Relaxed crystal structures

In2PbTe (I-42d), relaxed in HSE06+D3:
{"group": "I-42d", "cell": {"a": 6.596, "c": 13.266}, "sites": [["In", "8d", 0.2387, 0.25, 0.125], ["Pb", "4a", 0, 0, 0], ["Te", "4b", 0, 0, 0.5]]}

Al2PbTe (I-42d), relaxed in HSE06+D3:
{"group": "I-42d", "cell": {"a": 6.169, "c": 12.441}, "sites": [["Al", "8d", 0.2397, 0.25, 0.125], ["Pb", "4a", 0, 0, 0], ["Te", "4b", 0, 0, 0.5]]}

Ga2PbTe (I-42d), relaxed in HSE06+D3:
{"group": "I-42d", "cell": {"a": 6.214, "c": 12.425}, "sites": [["Ga", "8d", 0.2407, 0.25, 0.125], ["Pb", "4a", 0, 0, 0], ["Te", "4b", 0, 0, 0.5]]}
